Relaxed structures from a DFT study of one Au atom on free-standing monolayer 1H-WSe2 with one W vacancy

They can include metastable forms and reference structures, such as a clean host or a free molecule. Learned potentials proposed many of the starting structures, and made any amorphous part.

A slab (AuSe54W26, net moment 1 μB), relaxed in r2SCAN+rVV10:
81
Lattice="14.8463 8.5715 0 -14.8463 8.5715 0 0 0 17" pbc="T T F"
Se -9.861 7.588 6.644
Se 9.851 7.588 6.644
Se -4.996 10.44 6.634
Se -1.675 10.444 6.614
Se 1.668 10.444 6.614
Se 4.989 10.44 6.634
Se -3.381 13.257 6.593
Se -0.004 13.295 6.571
Se 3.374 13.256 6.593
Se -1.776 16.075 6.598
Se 1.768 16.074 6.598
Se -4.93 4.722 6.675
Se 4.923 4.723 6.675
Se -1.653 4.772 6.743
Se 1.646 4.772 6.744
Se -6.602 7.584 6.657
Se -3.314 7.607 6.653
Se -0.004 7.609 6.658
Se 3.306 7.607 6.653
Se 6.594 7.584 6.658
Se -8.299 10.453 6.672
Se 8.292 10.453 6.672
Se -6.641 13.298 6.651
Se 6.633 13.298 6.651
Se -3.21 1.882 6.765
Se 3.203 1.881 6.765
Se -0.003 1.997 6.803
W -1.713 14.179 8.22
W 1.706 14.179 8.218
W -6.584 5.683 8.33
W 6.577 5.683 8.331
W -11.512 8.471 8.318
W -8.242 8.541 8.331
W 8.234 8.541 8.332
W 11.504 8.47 8.315
W -4.966 8.559 8.316
W -1.659 8.573 8.31
W 1.652 8.573 8.31
W 4.959 8.559 8.317
W -6.627 11.396 8.319
W -3.336 11.387 8.288
W -0.004 11.401 8.255
W 3.329 11.386 8.288
W 6.619 11.396 8.319
W -4.978 14.249 8.301
W 4.97 14.249 8.301
W -3.333 5.74 8.351
W 3.325 5.741 8.351
W -0.004 5.771 8.383
W -9.926 11.408 8.366
W 9.918 11.407 8.365
W -1.597 2.938 8.49
W 1.59 2.938 8.491
Au 0 0.445 8.89
Se -0.003 13.317 9.883
Se -4.955 4.745 10.022
Se 4.948 4.746 10.023
Se -9.863 7.562 9.996
Se -6.595 7.592 9.994
Se 6.587 7.592 9.995
Se 9.857 7.562 9.996
Se -3.316 7.657 9.995
Se -0.004 7.687 10.007
Se 3.308 7.657 9.996
Se -11.559 10.406 10.03
Se -8.257 10.445 10.003
Se 8.25 10.446 10.004
Se 11.553 10.405 10.028
Se -4.968 10.459 9.98
Se -1.653 10.485 9.95
Se 1.645 10.485 9.951
Se 4.961 10.459 9.98
Se -6.612 13.299 9.983
Se -3.322 13.282 9.953
Se 3.314 13.283 9.953
Se 6.605 13.3 9.982
Se -1.714 16.064 9.957
Se 1.708 16.062 9.958
Se -1.702 4.908 10.062
Se 1.695 4.908 10.062
Se -0.004 2.415 10.429

A slab (AuSe54W26, net moment 1 μB), relaxed in r2SCAN+rVV10:
81
Lattice="14.8463 8.5715 0 -14.8463 8.5715 0 0 0 17" pbc="T T F"
Se 13.007 7.51 5.73
Se 8.178 4.731 5.829
Se -4.967 4.751 5.841
Se -1.673 4.803 5.84
Se -6.628 7.599 5.849
Se -3.327 7.622 5.842
Se -0.025 7.63 5.847
Se 3.261 7.627 5.842
Se 6.539 7.606 5.832
Se 9.78 7.579 5.796
Se -5.001 10.45 5.836
Se -1.672 10.481 5.835
Se 1.622 10.489 5.844
Se 4.925 10.477 5.847
Se 8.227 10.473 5.833
Se 11.574 10.451 5.843
Se -3.39 13.272 5.803
Se -0.018 1.897 5.937
Se 3.246 1.889 5.913
Se 4.901 4.743 5.857
Se 1.622 4.767 5.868
Se -9.933 7.611 5.886
Se -8.297 10.456 5.86
Se 3.296 13.33 5.861
Se 6.569 13.333 5.868
Se -0.017 13.381 5.866
Se 1.472 16.274 6.187
W 11.461 8.477 7.435
W 4.919 2.849 7.545
W -1.609 2.914 7.502
W -6.609 5.7 7.52
W -3.33 5.721 7.511
W -0.03 5.736 7.523
W 3.273 5.739 7.521
W 6.553 5.706 7.507
W 9.83 5.684 7.479
W -8.257 8.555 7.53
W -4.981 8.558 7.511
W -1.679 8.583 7.507
W 1.621 8.587 7.513
W 4.912 8.569 7.509
W 8.189 8.561 7.493
W -6.641 11.41 7.511
W -3.348 11.398 7.497
W -0.03 11.441 7.508
W 3.275 11.419 7.518
W 6.584 11.415 7.514
W 9.892 11.41 7.494
W -1.781 14.254 7.47
W 1.645 2.906 7.587
W -11.502 8.585 7.609
W 1.692 14.252 7.557
W 4.923 14.276 7.554
Se 13.146 7.592 9.032
Se 9.831 7.588 9.146
Se 11.579 10.412 9.106
Se -0.002 1.988 9.212
Se -4.955 4.731 9.176
Se 8.202 4.749 9.169
Se -1.68 4.792 9.191
Se 1.631 4.831 9.21
Se 4.919 4.773 9.19
Se -9.864 7.601 9.24
Se -6.604 7.598 9.191
Se -3.324 7.624 9.176
Se -0.032 7.643 9.181
Se 3.267 7.64 9.186
Se 6.558 7.612 9.172
Se -13.272 7.663 9.201
Se -8.263 10.465 9.197
Se -4.987 10.46 9.176
Se -1.681 10.485 9.172
Se 1.612 10.486 9.183
Se 4.933 10.465 9.18
Se 8.245 10.46 9.168
Se -3.383 13.296 9.158
Se 3.301 13.291 9.229
Se 6.596 13.31 9.191
Se -0.066 13.371 9.154
Se 3.286 1.934 9.25
Au 2.603 15.634 11.27

A slab (AuSe54W26, net moment 1 μB), relaxed in r2SCAN+rVV10:
81
Lattice="14.8463 8.5715 0 -14.8463 8.5715 0 0 0 17" pbc="T T F"
Se -2.097 15.923 6.576
Se 9.738 7.572 6.937
Se -3.41 13.203 6.936
Se -3.241 1.915 6.971
Se 0.07 2.006 7.041
Se 4.931 4.741 7.046
Se -8.223 4.753 7.015
Se -4.928 4.755 6.994
Se -1.629 4.806 7.002
Se 1.674 4.789 7.043
Se -13.062 7.611 7.036
Se -9.853 7.611 7.042
Se -6.584 7.598 7.017
Se -3.289 7.623 7.003
Se 0.015 7.629 7.015
Se 3.297 7.626 7.018
Se 6.55 7.595 7.002
Se -4.984 10.431 7.002
Se -8.266 10.456 7.046
Se -1.644 10.467 6.975
Se 1.664 10.481 6.994
Se 4.967 10.467 7.003
Se 8.252 10.47 6.975
Se -6.667 13.284 6.99
Se 3.358 13.312 7.001
Se 0.046 13.361 6.969
Se -11.542 10.469 7.113
Au -0.387 16.903 8.112
W 11.496 8.466 8.51
W -1.757 14.277 8.511
W 8.201 8.568 8.647
W -3.317 11.374 8.646
W -0.004 11.444 8.633
W 9.919 11.402 8.633
W -5.007 14.241 8.616
W -1.591 2.926 8.684
W -9.862 5.694 8.696
W -6.567 5.693 8.678
W -3.287 5.723 8.666
W 0.01 5.739 8.696
W 3.309 5.748 8.709
W 6.584 5.702 8.688
W -8.204 8.548 8.708
W -4.941 8.55 8.68
W -1.641 8.587 8.667
W 1.656 8.593 8.679
W 4.943 8.573 8.681
W -9.883 11.426 8.741
W -6.607 11.407 8.687
W 3.322 11.419 8.666
W 6.626 11.413 8.667
W 1.747 14.286 8.68
W 1.702 2.947 8.776
W -11.433 8.556 8.776
Se 11.603 10.392 10.235
Se -0.035 13.408 10.233
Se -1.743 16.126 10.201
Se -4.915 4.717 10.325
Se -3.279 7.621 10.34
Se 6.593 7.618 10.345
Se 9.878 7.597 10.256
Se 0.002 7.654 10.347
Se -4.943 10.457 10.344
Se -1.636 10.499 10.323
Se 1.637 10.513 10.325
Se 4.97 10.478 10.34
Se 8.284 10.461 10.323
Se -6.6 13.322 10.34
Se -3.319 13.311 10.256
Se 6.639 13.302 10.346
Se 0.028 2.053 10.398
Se -1.654 4.8 10.354
Se 4.956 4.78 10.383
Se 1.667 4.852 10.404
Se -13.044 7.556 10.396
Se -9.801 7.574 10.403
Se -6.555 7.583 10.363
Se 3.299 7.659 10.364
Se -11.523 10.479 10.424
Se -8.22 10.457 10.382
Se 3.338 13.297 10.353

A slab (AuSe54W26, net moment 1 μB), relaxed in r2SCAN+rVV10:
81
Lattice="14.8463 8.5715 0 -14.8463 8.5715 0 0 0 17" pbc="T T F"
Au 2.589 15.612 5.73
Se -0.052 13.295 7.748
Se 3.213 1.907 7.847
Se -4.956 4.738 7.832
Se 4.905 4.749 7.828
Se 8.19 4.742 7.818
Se 1.619 4.816 7.842
Se -9.881 7.604 7.772
Se -6.617 7.603 7.821
Se -3.334 7.622 7.827
Se -0.032 7.63 7.831
Se 3.273 7.624 7.824
Se 6.561 7.602 7.823
Se 9.835 7.595 7.807
Se -8.296 10.468 7.818
Se -5.003 10.458 7.814
Se -1.695 10.46 7.809
Se 1.631 10.46 7.803
Se 4.944 10.456 7.808
Se 8.251 10.463 7.823
Se -3.389 13.279 7.788
Se 3.311 13.278 7.76
Se 6.597 13.312 7.809
Se -1.746 16.114 7.782
Se 1.553 16.199 7.8
Se -3.248 1.875 7.892
Se -1.677 4.8 7.854
Se -0.024 1.926 7.968
W -11.518 8.516 9.445
W -1.714 14.231 9.409
W 1.64 14.204 9.39
W 4.923 14.277 9.446
W 4.903 2.841 9.493
W 1.591 2.951 9.532
W -6.614 5.698 9.486
W -3.341 5.736 9.507
W 3.281 5.736 9.503
W 6.553 5.699 9.492
W 9.843 5.694 9.475
W -0.028 5.753 9.52
W 11.498 8.473 9.495
W -8.272 8.561 9.483
W -4.986 8.569 9.491
W -1.685 8.58 9.493
W 1.624 8.582 9.489
W 4.924 8.57 9.488
W 8.206 8.559 9.487
W -6.646 11.41 9.486
W -3.354 11.404 9.478
W -0.029 11.423 9.454
W 3.289 11.409 9.47
W 6.585 11.41 9.479
W 9.89 11.408 9.505
W -1.631 2.944 9.564
Se 1.47 16.266 10.815
Se -9.917 7.588 11.14
Se 13.178 7.607 11.056
Se -11.617 10.432 11.136
Se -1.677 10.492 11.142
Se 1.622 10.494 11.139
Se -3.336 13.321 11.129
Se 3.267 13.332 11.114
Se 6.564 13.323 11.132
Se -0.034 13.353 11.085
Se -4.977 4.746 11.167
Se 4.913 4.744 11.165
Se 8.206 4.743 11.152
Se -1.694 4.848 11.203
Se 1.637 4.837 11.197
Se -6.631 7.604 11.154
Se -3.338 7.642 11.168
Se 3.276 7.642 11.163
Se 6.562 7.606 11.157
Se 9.831 7.583 11.158
Se -0.029 7.66 11.171
Se 11.562 10.43 11.155
Se -8.293 10.459 11.156
Se -4.994 10.47 11.158
Se 4.931 10.476 11.15
Se 8.228 10.461 11.158
Se -0.021 2.089 11.27

A slab (AuSe54W26, net moment 1 μB), relaxed in r2SCAN+rVV10:
81
Lattice="14.8463 8.5715 0 -14.8463 8.5715 0 0 0 17" pbc="T T F"
Se -3.287 1.897 6.848
Se 3.284 1.897 6.849
Se -0.001 2.072 6.755
Se -4.944 4.764 6.826
Se -1.664 4.845 6.791
Se 1.662 4.844 6.791
Se 4.941 4.764 6.826
Se -9.843 7.579 6.813
Se -6.587 7.615 6.835
Se -3.302 7.644 6.827
Se 3.3 7.644 6.827
Se 6.585 7.615 6.835
Se 9.842 7.579 6.813
Se -0.001 7.66 6.829
Se -8.255 10.465 6.836
Se -4.961 10.471 6.838
Se -1.652 10.49 6.848
Se 1.65 10.49 6.848
Se 4.959 10.471 6.838
Se 8.252 10.465 6.836
Se -6.619 13.318 6.847
Se -3.344 13.303 6.836
Se 3.342 13.303 6.836
Se 6.617 13.318 6.847
Se -13.104 7.605 6.924
Se 13.102 7.605 6.924
Se -0.001 13.339 6.9
W -4.947 2.863 8.495
W 4.945 2.863 8.495
W -1.645 2.968 8.451
W 1.642 2.968 8.452
W -6.579 5.712 8.502
W -3.302 5.744 8.492
W -0.001 5.75 8.479
W 3.3 5.744 8.491
W 6.577 5.712 8.502
W 9.871 5.697 8.521
W -11.391 8.549 8.528
W 11.389 8.55 8.528
W -8.237 8.555 8.506
W -4.947 8.573 8.503
W -1.657 8.587 8.503
W 1.655 8.587 8.503
W 4.945 8.573 8.503
W 8.235 8.555 8.506
W -6.613 11.41 8.507
W -3.323 11.418 8.518
W -0.001 11.417 8.528
W 3.321 11.418 8.518
W 6.611 11.41 8.507
W 4.974 14.269 8.521
W -1.755 14.187 8.555
W 1.753 14.186 8.555
Au 0 16.536 8.637
Se -3.263 1.929 10.132
Se 3.26 1.928 10.132
Se -0.001 1.966 10.074
Se -8.212 4.742 10.172
Se 8.21 4.742 10.172
Se -4.934 4.763 10.166
Se -1.648 4.811 10.16
Se 1.646 4.812 10.16
Se 4.931 4.763 10.166
Se -13.012 7.551 10.245
Se -9.821 7.584 10.224
Se -6.582 7.613 10.171
Se -3.3 7.629 10.171
Se -0.001 7.635 10.161
Se 3.298 7.629 10.171
Se 6.58 7.612 10.171
Se 9.819 7.584 10.224
Se 13.01 7.551 10.245
Se -8.265 10.47 10.17
Se -4.97 10.459 10.18
Se -1.66 10.468 10.185
Se 1.658 10.468 10.185
Se 4.968 10.459 10.18
Se 8.263 10.47 10.17
Se -3.375 13.276 10.225
Se -0.001 13.31 10.196
Se 3.373 13.275 10.225

A slab (AuSe54W26, net moment 1 μB), relaxed in r2SCAN+rVV10:
81
Lattice="14.8463 8.5715 0 -14.8463 8.5715 0 0 0 17" pbc="T T F"
Se -12.902 7.518 6.653
Se 12.899 7.518 6.652
Se -9.804 7.599 6.805
Se 9.801 7.599 6.805
Se -1.659 10.455 6.833
Se 1.657 10.456 6.834
Se -3.399 13.256 6.777
Se -0.001 13.319 6.775
Se 3.397 13.256 6.777
Se -3.279 1.955 6.911
Se 3.277 1.955 6.91
Se -8.203 4.745 6.857
Se 8.201 4.746 6.856
Se -4.931 4.766 6.885
Se -1.637 4.753 6.926
Se 1.634 4.752 6.926
Se 4.929 4.766 6.884
Se -6.568 7.612 6.866
Se -3.288 7.611 6.872
Se -0.001 7.602 6.887
Se 3.286 7.611 6.872
Se 6.567 7.613 6.866
Se -8.259 10.478 6.87
Se -4.968 10.451 6.852
Se 4.966 10.451 6.853
Se 8.257 10.478 6.871
Se -0.002 1.813 7.075
Au 0 16.542 8.194
W -1.771 14.244 8.393
W 1.769 14.244 8.393
W -9.873 5.699 8.493
W -6.581 5.716 8.538
W 6.579 5.716 8.538
W 9.871 5.699 8.493
W -11.373 8.592 8.492
W -8.218 8.559 8.53
W -4.936 8.569 8.535
W -1.65 8.584 8.533
W 1.648 8.584 8.533
W 4.934 8.569 8.536
W 8.216 8.559 8.531
W 11.37 8.591 8.492
W -6.603 11.417 8.526
W -3.312 11.419 8.5
W -0.001 11.432 8.468
W 3.31 11.419 8.501
W 6.601 11.417 8.527
W -4.957 2.867 8.559
W 1.672 2.903 8.65
W 4.955 2.867 8.558
W -3.296 5.735 8.563
W -0.001 5.728 8.589
W 3.294 5.735 8.562
W -1.673 2.904 8.651
Se -13.141 7.669 9.984
Se 13.142 7.67 9.981
Se -0.001 13.402 10.049
Se -4.952 4.773 10.223
Se 4.949 4.773 10.222
Se -9.837 7.582 10.201
Se -6.579 7.619 10.207
Se -3.291 7.647 10.216
Se 3.289 7.646 10.216
Se 6.577 7.619 10.207
Se 9.836 7.582 10.202
Se -0.001 7.66 10.217
Se -11.511 10.462 10.234
Se -8.231 10.466 10.203
Se -4.942 10.481 10.19
Se -1.636 10.512 10.168
Se 1.634 10.512 10.169
Se 4.94 10.481 10.191
Se 8.229 10.466 10.204
Se 11.509 10.462 10.234
Se -6.604 13.325 10.183
Se -3.311 13.332 10.154
Se 3.309 13.333 10.155
Se 6.602 13.325 10.183
Se -0.001 2.049 10.348
Se -1.669 4.825 10.272
Se 1.667 4.823 10.271

A slab (AuSe54W26, net moment 1 μB), relaxed in r2SCAN+rVV10:
81
Lattice="14.8463 8.5715 0 -14.8463 8.5715 0 0 0 17" pbc="T T F"
Se -8.212 4.742 6.828
Se 8.21 4.742 6.828
Se -4.934 4.763 6.834
Se -1.648 4.812 6.84
Se 1.646 4.812 6.84
Se 4.931 4.763 6.834
Se -13.012 7.551 6.756
Se -9.822 7.584 6.776
Se -6.582 7.612 6.829
Se -3.3 7.629 6.828
Se -0.001 7.635 6.838
Se 3.297 7.629 6.828
Se 6.58 7.612 6.829
Se 9.82 7.584 6.776
Se 13.011 7.551 6.756
Se -8.265 10.47 6.83
Se -4.97 10.459 6.82
Se -1.66 10.468 6.815
Se 1.658 10.468 6.815
Se 4.968 10.459 6.82
Se 8.263 10.47 6.83
Se -3.375 13.276 6.775
Se -0.001 13.31 6.805
Se 3.373 13.276 6.775
Se -3.263 1.928 6.868
Se 3.26 1.928 6.868
Se -0.001 1.966 6.925
W -1.755 14.186 8.445
W 1.753 14.186 8.445
Au -0.001 16.536 8.364
W -4.947 2.863 8.505
W 4.945 2.863 8.505
W -1.645 2.968 8.548
W 1.643 2.968 8.548
W -6.579 5.712 8.498
W -3.302 5.744 8.508
W -0.001 5.75 8.521
W 3.3 5.744 8.508
W 6.577 5.712 8.498
W 9.87 5.697 8.48
W -11.391 8.549 8.473
W 11.389 8.549 8.473
W -8.237 8.555 8.494
W -4.947 8.573 8.497
W -1.657 8.587 8.497
W 1.655 8.587 8.497
W 4.945 8.573 8.497
W 8.235 8.555 8.494
W -6.613 11.41 8.493
W -3.323 11.418 8.483
W -0.001 11.417 8.472
W 3.321 11.418 8.482
W 6.611 11.41 8.493
W 4.974 14.269 8.48
Se -13.103 7.604 10.077
Se 13.102 7.605 10.077
Se -0.001 13.338 10.1
Se -3.286 1.897 10.151
Se 3.284 1.898 10.151
Se -0.001 2.072 10.244
Se -4.943 4.764 10.174
Se -1.664 4.844 10.208
Se 1.662 4.844 10.208
Se 4.941 4.764 10.174
Se -9.843 7.579 10.188
Se -6.587 7.615 10.164
Se -3.302 7.644 10.173
Se 3.3 7.644 10.173
Se 6.585 7.615 10.164
Se 9.841 7.579 10.187
Se -0.001 7.66 10.171
Se -8.255 10.465 10.164
Se -4.961 10.471 10.162
Se -1.652 10.49 10.152
Se 1.65 10.49 10.152
Se 4.959 10.471 10.162
Se 8.253 10.465 10.164
Se -6.62 13.318 10.153
Se -3.344 13.303 10.164
Se 3.342 13.303 10.164
Se 6.618 13.318 10.153

A slab (AuSe54W26, net moment 1 μB), relaxed in r2SCAN+rVV10:
81
Lattice="14.8463 8.5715 0 -14.8463 8.5715 0 0 0 17" pbc="T T F"
Se -0.03 2.055 6.603
Se -4.956 4.782 6.616
Se 1.653 4.801 6.646
Se -1.668 4.855 6.595
Se 6.554 7.586 6.636
Se 9.8 7.576 6.595
Se 13.044 7.557 6.602
Se -3.3 7.661 6.636
Se 8.219 10.46 6.616
Se 11.523 10.482 6.574
Se -3.339 13.298 6.645
Se 4.914 4.719 6.674
Se -9.879 7.6 6.744
Se -6.594 7.621 6.655
Se 3.278 7.623 6.66
Se -0.003 7.656 6.653
Se -8.285 10.463 6.677
Se -4.971 10.48 6.659
Se -1.637 10.515 6.674
Se 1.635 10.502 6.677
Se 4.942 10.459 6.655
Se -6.64 13.304 6.653
Se 3.317 13.314 6.744
Se 6.599 13.325 6.66
Se -11.604 10.395 6.766
Se 0.035 13.411 6.766
Se 1.74 16.13 6.802
W -1.702 2.949 8.222
W 11.433 8.558 8.222
W 1.591 2.928 8.319
W -6.585 5.705 8.312
W -0.01 5.741 8.303
W 3.286 5.725 8.333
W 6.567 5.696 8.321
W 9.862 5.697 8.303
W -3.31 5.751 8.29
W -4.944 8.576 8.318
W -1.657 8.595 8.321
W 1.64 8.589 8.332
W 4.94 8.553 8.318
W 8.204 8.55 8.29
W -6.626 11.415 8.332
W -3.322 11.421 8.333
W 6.606 11.409 8.312
W 9.883 11.429 8.257
W -1.748 14.288 8.318
W -8.202 8.57 8.353
W -9.919 11.404 8.367
W 0.003 11.447 8.367
W 3.316 11.377 8.353
W 5.007 14.244 8.384
W -11.496 8.469 8.491
W 1.756 14.28 8.49
Au 0.39 16.911 8.889
Se 11.542 10.471 9.885
Se 3.242 1.918 10.031
Se -0.071 2.012 9.962
Se -4.932 4.743 9.953
Se -1.676 4.791 9.956
Se 1.628 4.81 9.998
Se 4.928 4.759 10.006
Se 8.222 4.756 9.984
Se -6.551 7.598 9.997
Se -3.298 7.628 9.982
Se -0.015 7.631 9.984
Se 3.288 7.626 9.996
Se 6.584 7.601 9.982
Se 9.852 7.614 9.956
Se 13.063 7.615 9.961
Se 4.984 10.433 9.997
Se -8.252 10.473 10.025
Se -4.967 10.469 9.996
Se -1.665 10.483 10.005
Se 1.643 10.469 10.024
Se 8.265 10.458 9.952
Se -3.359 13.315 9.998
Se 6.666 13.286 10.009
Se -0.048 13.364 10.03
Se -9.739 7.575 10.063
Se 3.409 13.205 10.063
Se 2.096 15.924 10.426

A slab (AuSe54W26, net moment 1 μB), relaxed in r2SCAN+rVV10:
81
Lattice="14.8463 8.5715 0 -14.8463 8.5715 0 0 0 17" pbc="T T F"
Se 2.099 15.924 6.574
Se -9.739 7.575 6.939
Se 3.41 13.205 6.938
Se 3.241 1.918 6.973
Se -0.071 2.011 7.042
Se -4.932 4.744 7.048
Se -1.676 4.792 7.045
Se 1.628 4.809 7.003
Se 4.927 4.758 6.996
Se 8.221 4.756 7.016
Se -6.551 7.598 7.004
Se -3.298 7.628 7.019
Se -0.016 7.631 7.016
Se 3.288 7.625 7.005
Se 6.583 7.6 7.018
Se 9.851 7.614 7.043
Se 13.06 7.614 7.036
Se 4.984 10.433 7.003
Se -8.253 10.473 6.977
Se -4.968 10.469 7.004
Se -1.665 10.483 6.994
Se 1.643 10.469 6.976
Se 8.265 10.459 7.048
Se -3.359 13.315 7
Se 6.666 13.286 6.992
Se -0.046 13.363 6.969
Se 11.541 10.472 7.114
Au 0.389 16.906 8.11
W -11.496 8.468 8.512
W 1.757 14.28 8.511
W -8.202 8.571 8.649
W -9.919 11.405 8.635
W 0.003 11.447 8.633
W 3.316 11.376 8.648
W 5.007 14.244 8.617
W 1.591 2.929 8.685
W -6.585 5.705 8.689
W -0.01 5.742 8.698
W 3.286 5.725 8.668
W 6.566 5.696 8.68
W 9.862 5.697 8.696
W -3.31 5.751 8.711
W -4.944 8.576 8.683
W -1.657 8.596 8.68
W 1.64 8.59 8.668
W 4.94 8.553 8.682
W 8.204 8.55 8.71
W -6.626 11.415 8.668
W -3.322 11.422 8.667
W 6.606 11.409 8.689
W 9.883 11.429 8.743
W -1.748 14.288 8.679
W -1.703 2.95 8.778
W 11.433 8.559 8.776
Se -11.605 10.395 10.237
Se 0.034 13.411 10.233
Se 1.74 16.129 10.2
Se 4.914 4.719 10.327
Se -9.879 7.6 10.258
Se -6.594 7.621 10.346
Se 3.278 7.624 10.341
Se -0.003 7.657 10.348
Se -8.284 10.464 10.325
Se -4.97 10.481 10.341
Se -1.637 10.516 10.326
Se 1.635 10.502 10.324
Se 4.942 10.459 10.345
Se -6.639 13.305 10.347
Se 3.317 13.314 10.257
Se 6.599 13.324 10.342
Se -0.029 2.054 10.399
Se -4.957 4.782 10.385
Se 1.652 4.802 10.356
Se -1.668 4.854 10.406
Se 6.554 7.586 10.364
Se 9.801 7.576 10.404
Se 13.047 7.559 10.394
Se -3.3 7.662 10.365
Se 8.219 10.46 10.384
Se 11.523 10.481 10.426
Se -3.338 13.3 10.353

A slab (AuSe54W26, net moment 1 μB), relaxed in r2SCAN+rVV10:
81
Lattice="14.8463 8.5715 0 -14.8463 8.5715 0 0 0 17" pbc="T T F"
Se 13.065 7.546 6.653
Se 9.827 7.602 6.731
Se -3.351 13.285 6.731
Se -3.313 1.942 6.77
Se 4.918 4.731 6.832
Se 8.205 4.74 6.784
Se -8.246 4.76 6.819
Se -4.957 4.78 6.799
Se -1.656 4.831 6.8
Se 1.637 4.772 6.846
Se -9.898 7.608 6.846
Se -6.614 7.621 6.811
Se -3.317 7.635 6.795
Se -0.003 7.626 6.819
Se 3.291 7.609 6.811
Se 6.572 7.596 6.786
Se -8.293 10.469 6.832
Se -4.985 10.468 6.786
Se -1.667 10.467 6.779
Se 1.66 10.464 6.798
Se 4.952 10.457 6.796
Se 8.23 10.47 6.78
Se 0.022 13.305 6.767
Se 3.354 13.297 6.8
Se 3.233 1.869 6.95
Se -0.078 1.928 7.015
Se 1.625 16.116 7.017
W 9.878 5.706 8.413
W 8.224 8.556 8.44
W 11.489 8.565 8.352
W -3.328 11.42 8.439
W -0.013 11.415 8.443
W 9.877 11.427 8.444
W -1.684 14.24 8.352
W 4.939 2.854 8.532
W -1.762 2.997 8.51
W -6.594 5.715 8.476
W -3.312 5.745 8.472
W -0.007 5.743 8.508
W 3.295 5.728 8.501
W 6.58 5.706 8.468
W -8.242 8.565 8.501
W -4.962 8.583 8.466
W -1.669 8.585 8.464
W 1.65 8.579 8.476
W 4.95 8.559 8.467
W -6.617 11.421 8.468
W 3.318 11.407 8.472
W 6.598 11.409 8.464
W 1.71 14.122 8.508
W 4.967 14.27 8.508
W 1.618 2.981 8.606
W -11.459 8.486 8.605
Au 0.514 0.301 8.803
Se 13.27 7.662 9.925
Se -4.954 4.751 10.132
Se 8.255 4.768 10.114
Se -6.576 7.614 10.149
Se -3.317 7.647 10.136
Se 3.304 7.646 10.149
Se 6.604 7.611 10.13
Se 9.905 7.609 10.076
Se -0.016 7.665 10.145
Se 11.507 10.431 10.092
Se -4.955 10.489 10.13
Se -1.671 10.489 10.117
Se 1.635 10.482 10.131
Se 4.962 10.451 10.137
Se 8.246 10.456 10.118
Se -3.306 13.349 10.075
Se -0.062 13.323 10.091
Se 6.627 13.301 10.146
Se 3.303 1.91 10.225
Se 4.955 4.777 10.167
Se -1.687 4.852 10.197
Se 1.66 4.884 10.224
Se -9.791 7.572 10.224
Se -8.234 10.477 10.167
Se 3.354 13.261 10.197
Se -0.068 2.211 10.347
Se 1.875 15.984 10.345

A slab (AuSe54W26, net moment 1 μB), relaxed in r2SCAN+rVV10:
81
Lattice="14.8463 8.5715 0 -14.8463 8.5715 0 0 0 17" pbc="T T F"
Se 13.04 7.528 6.746
Se 8.206 4.738 6.828
Se -8.23 4.75 6.847
Se -4.941 4.761 6.835
Se -1.647 4.827 6.814
Se 1.648 4.809 6.84
Se 4.929 4.752 6.85
Se -9.858 7.595 6.839
Se -6.595 7.61 6.839
Se -3.308 7.629 6.835
Se -0.002 7.641 6.848
Se 3.292 7.627 6.838
Se 6.57 7.605 6.827
Se 9.813 7.585 6.788
Se -4.976 10.459 6.827
Se -1.66 10.477 6.824
Se 1.652 10.483 6.835
Se 4.953 10.464 6.835
Se 8.244 10.467 6.824
Se 11.556 10.467 6.846
Se -3.373 13.275 6.788
Se -0.004 13.346 6.845
Se 3.357 13.304 6.813
Se 3.287 1.899 6.905
Se -0.039 1.984 6.932
Se -8.266 10.465 6.85
Se 1.697 16.119 6.933
W 11.447 8.509 8.447
W -1.755 14.231 8.444
W 4.953 2.86 8.532
W -1.714 3.002 8.529
W -6.581 5.709 8.507
W -3.296 5.73 8.506
W -0.004 5.743 8.522
W 3.292 5.736 8.519
W 6.576 5.709 8.504
W 9.861 5.694 8.477
W -8.233 8.554 8.519
W -4.957 8.57 8.503
W -1.663 8.588 8.502
W 1.653 8.59 8.507
W 4.944 8.566 8.503
W 8.216 8.555 8.49
W -6.614 11.413 8.504
W -3.33 11.409 8.491
W -0.012 11.426 8.493
W 3.314 11.424 8.505
W 6.606 11.409 8.501
W 9.889 11.421 8.493
W 1.743 14.158 8.528
W 4.971 14.269 8.521
W 1.677 2.993 8.562
W -11.415 8.528 8.561
Au 0.516 0.299 8.653
Se 13.148 7.592 10.06
Se 11.539 10.428 10.13
Se -0.047 13.352 10.129
Se 3.315 1.914 10.202
Se -4.941 4.748 10.169
Se -1.665 4.844 10.225
Se 4.946 4.773 10.186
Se 8.23 4.752 10.161
Se 1.657 4.855 10.228
Se -9.814 7.579 10.228
Se -6.578 7.607 10.18
Se -3.308 7.636 10.171
Se 3.299 7.644 10.18
Se 6.586 7.612 10.171
Se 9.852 7.589 10.157
Se -0.007 7.659 10.172
Se -8.241 10.469 10.186
Se -4.962 10.47 10.171
Se -1.663 10.488 10.165
Se 1.642 10.491 10.169
Se 4.958 10.461 10.17
Se 8.251 10.459 10.165
Se -3.347 13.31 10.157
Se 3.363 13.28 10.225
Se 6.629 13.308 10.172
Se -0.04 2.104 10.254
Se 1.802 16.056 10.253
